Relaxed point defects in LuSeCdAs (P63mc)

Each is one defect in a periodic cell, named by the atoms that it adds and removes. Nearby atoms may have rearranged, and its site needn't be the most stable one. Unless it was free, the lattice is the bulk crystal's, which may come from another functional.

One Se vacancy (As18Cd18Lu18Se17), relaxed in r2SCAN+rVV10:
71
Lattice="-12.3968 0 0 6.1984 -10.7359 0 0 0 13.7474" pbc="T T T"
Lu -6.198 -8.259 0.002
Lu -2.057 -8.345 0.012
Lu 2.057 -8.345 0.012
Lu -8.274 -4.777 0.037
Lu -4.123 -4.777 0.037
Lu 0 -4.782 0.012
Lu -10.251 -1.239 0.002
Lu -6.198 -1.182 0.037
Lu -2.145 -1.239 0.002
Se -2.072 -10.726 1.502
Se 2.072 -10.726 1.502
Se -4.127 -7.167 1.502
Se 0 -7.157 1.486
Se 4.127 -7.167 1.502
Se -6.198 -3.579 1.495
Se -2.055 -3.579 1.502
Se 2.055 -3.579 1.502
Cd 0 0 2.954
Cd -8.246 -7.176 4.134
Cd -4.151 -7.176 4.134
Cd 0 -7.157 4.105
Cd -10.337 -3.553 4.134
Cd -6.198 -3.579 4.119
Cd -2.06 -3.553 4.134
Cd -8.29 -0.007 4.134
Cd -4.107 -0.007 4.134
As -6.198 -8.471 5.173
As -10.436 -1.132 5.173
As -1.961 -1.132 5.173
As -2.054 -8.343 5.301
As 2.054 -8.343 5.301
As -8.271 -4.775 5.287
As -4.126 -4.775 5.287
As 0 -4.785 5.301
As -6.198 -1.185 5.287
Lu -4.171 -9.565 6.81
Lu 4.171 -9.565 6.81
Lu -6.198 -6.016 6.833
Lu -8.309 -2.36 6.833
Lu -4.088 -2.36 6.833
Lu 0 -2.341 6.81
Lu 0 -9.548 6.9
Lu -2.071 -5.962 6.9
Lu 2.071 -5.962 6.9
Se -6.198 -3.579 8.306
Se -2.099 -10.733 8.352
Se 2.099 -10.733 8.352
Se -4.147 -7.187 8.352
Se 0 -7.157 8.375
Se 4.147 -7.187 8.352
Se -2.048 -3.551 8.352
Se 2.048 -3.551 8.352
Se 0 0 8.354
Cd -6.198 -3.579 10.896
Cd 0 0 10.947
Cd -2.089 -10.728 10.957
Cd 2.089 -10.728 10.957
Cd -4.137 -7.182 10.957
Cd 0 -7.157 10.975
Cd 4.137 -7.182 10.957
Cd -2.047 -3.563 10.957
Cd 2.047 -3.563 10.957
As -4.166 -9.562 12.24
As 0 -9.555 12.155
As 4.166 -9.562 12.24
As -6.198 -5.955 12.166
As -2.077 -5.958 12.155
As 2.077 -5.958 12.155
As -8.257 -2.39 12.166
As -4.14 -2.39 12.166
As 0 -2.347 12.24
